Relaxed crystal structures

NaTaO3 (R-3), relaxed in r2SCAN:
{"group": "R-3", "cell": {"a": 5.335, "c": 15.578}, "sites": [["Na", "6c", 0, 0, 0.3587], ["Ta", "6c", 0, 0, 0.1522], ["O", "18f", 0.3215, 0.0521, 0.2385]]}

BaCO3 (Pnma), relaxed in r2SCAN:
{"group": "Pnma", "cell": {"a": 6.409, "b": 5.332, "c": 8.938}, "sites": [["Ba", "4c", 0.7545, 0.25, 0.4165], ["C", "4c", 0.9177, 0.25, 0.7564], ["O", "4c", 0.9101, 0.25, 0.9006], ["O", "8d", 0.9179, 0.4595, 0.6842]]}
